Relaxed structures: ZnS0.8125Te0.1875/ZnSe on ZnSe(110)

Each layer is strained to the substrate's lattice, and an alloy is one quasirandom cell.

Bulk ZnS0.8125Te0.1875, strained in its (110) plane (ZnS0.8125Te0.1875), relaxed in r2SCAN+rVV10:
{"group": "Pmm2", "cell": {"a": 7.658, "b": 7.986, "c": 11.294}, "sites": [["S", "1a", 0, 0, 0.3767], ["S", "1a", 0, 0, 0.8762], ["S", "1b", 0, 0.5, 0.3764], ["S", "1b", 0, 0.5, 0.8758], ["S", "1c", 0.5, 0, 0.3767], ["S", "4i", 0.2388, 0.2463, 0.1305], ["S", "4i", 0.2403, 0.2469, 0.6221], ["Te", "1c", 0.5, 0, 0.8767], ["Te", "1d", 0.5, 0.5, 0.3768], ["Te", "1d", 0.5, 0.5, 0.8769], ["Zn", "2e", 0.2287, 0, 0.7395], ["Zn", "2e", 0.2464, 0, 0.2531], ["Zn", "2f", 0.2292, 0.5, 0.2404], ["Zn", "2f", 0.231, 0.5, 0.7375], ["Zn", "2g", 0, 0.247, 0.995], ["Zn", "2g", 0, 0.2494, 0.4917], ["Zn", "2h", 0.5, 0.2322, 0.5087], ["Zn", "2h", 0.5, 0.2498, 0.0228]]}

A superlattice of the two layers (26 S, 32 Se, 6 Te and 64 Zn atoms), relaxed in r2SCAN:
128
Lattice="7.9861 0 0 0 11.294 0 0 0 31.2887" pbc="T T T"
S 5.99 4.24 0.872
S 1.997 9.883 0.892
S 5.99 9.883 0.937
S 1.997 4.24 0.95
Zn 0.004 5.533 0.968
Zn 3.99 5.533 0.968
Zn 0.015 11.197 1.01
Zn 3.978 11.197 1.01
Zn 5.989 2.712 2.648
Zn 1.997 8.339 2.647
Zn 5.99 8.305 2.69
S 0.028 1.473 2.788
S 3.965 1.473 2.788
Zn 1.997 2.851 2.838
S 0.028 7.014 2.79
S 3.966 7.014 2.79
Te 5.99 4.247 4.739
Te 1.996 9.891 4.739
Zn 0.001 0.247 4.779
Zn 3.992 0.247 4.779
S 1.997 4.251 4.776
Zn 0.141 5.737 4.778
Zn 3.852 5.737 4.778
Te 5.99 9.893 4.751
Zn 1.996 2.851 6.712
S 0.028 1.471 6.772
S 3.965 1.471 6.772
Zn 5.989 2.717 6.826
S 0.024 7.025 6.759
S 3.969 7.025 6.759
Zn 5.99 8.331 6.816
Zn 1.997 8.354 6.831
S 5.989 4.248 8.593
S 1.996 4.253 8.594
Zn 0.005 5.553 8.601
Zn 3.988 5.553 8.601
S 1.996 9.893 8.593
S 5.989 9.887 8.594
Zn 0.022 11.234 8.601
Zn 3.971 11.234 8.601
S 0.027 1.471 10.429
S 3.965 1.471 10.429
Zn 5.989 2.716 10.357
S 0.024 7.025 10.443
S 3.968 7.025 10.443
Zn 5.989 8.33 10.372
Zn 1.996 8.353 10.354
Zn 1.996 2.85 10.473
Zn 0.002 0.246 12.425
Zn 3.991 0.246 12.425
S 1.996 4.254 12.404
Te 5.989 4.252 12.441
Zn 0.142 5.732 12.425
Zn 3.851 5.732 12.425
Te 1.996 9.896 12.442
Te 5.989 9.899 12.434
Zn 1.996 2.848 14.325
S 0.03 1.49 14.405
S 3.963 1.49 14.405
S 0.027 7.026 14.404
S 3.966 7.026 14.404
Zn 5.989 2.706 14.512
Zn 1.997 8.334 14.514
Zn 5.99 8.294 14.47
Zn 0.01 0.034 16.257
Zn 3.983 0.034 16.257
Se 1.996 4.245 16.329
Zn 0.004 5.661 16.3
Zn 3.989 5.661 16.3
Se 5.989 9.893 16.338
Se 5.989 4.249 16.403
Se 1.996 9.896 16.382
Se 3.995 1.408 18.303
Se 7.984 1.408 18.303
Zn 1.996 2.822 18.324
Se 3.995 7.07 18.315
Se 7.984 7.07 18.315
Zn 5.989 8.495 18.347
Zn 5.989 2.825 18.374
Zn 1.996 8.482 18.368
Zn 0.001 0.008 20.313
Zn 3.992 0.008 20.313
Se 1.996 4.237 20.32
Zn 0.001 5.653 20.312
Zn 3.992 5.653 20.312
Se 5.989 9.893 20.343
Se 5.989 4.245 20.352
Se 1.996 9.893 20.352
Se 0.001 1.417 22.316
Se 3.992 1.417 22.316
Zn 1.997 2.83 22.325
Zn 5.99 2.826 22.337
Se 0.001 7.061 22.317
Se 3.992 7.061 22.317
Zn 1.997 8.472 22.336
Zn 5.99 8.472 22.332
Zn 0.001 0.005 24.314
Zn 3.992 0.005 24.314
Se 1.997 4.237 24.326
Se 5.99 4.241 24.324
Zn 0.002 5.65 24.314
Zn 3.992 5.65 24.314
Se 1.997 9.888 24.324
Se 5.99 9.887 24.326
Se 0.001 1.418 26.313
Se 3.992 1.418 26.313
Zn 1.997 2.831 26.331
Zn 5.99 2.826 26.314
Se 0.001 7.061 26.312
Se 3.992 7.061 26.312
Zn 1.997 8.472 26.314
Zn 5.99 8.473 26.322
Zn 0.001 0.011 28.312
Zn 3.992 0.011 28.312
Se 1.997 4.234 28.34
Se 5.99 4.241 28.302
Zn 0.001 5.657 28.313
Zn 3.992 5.657 28.313
Se 1.997 9.89 28.302
Se 5.99 9.89 28.314
Se 3.994 1.4 30.33
Se 7.985 1.4 30.33
Zn 5.99 2.834 30.299
Se 3.996 7.062 30.318
Se 7.983 7.062 30.318
Zn 1.997 8.488 30.302
Zn 5.99 8.505 30.331
Zn 1.997 2.831 30.356
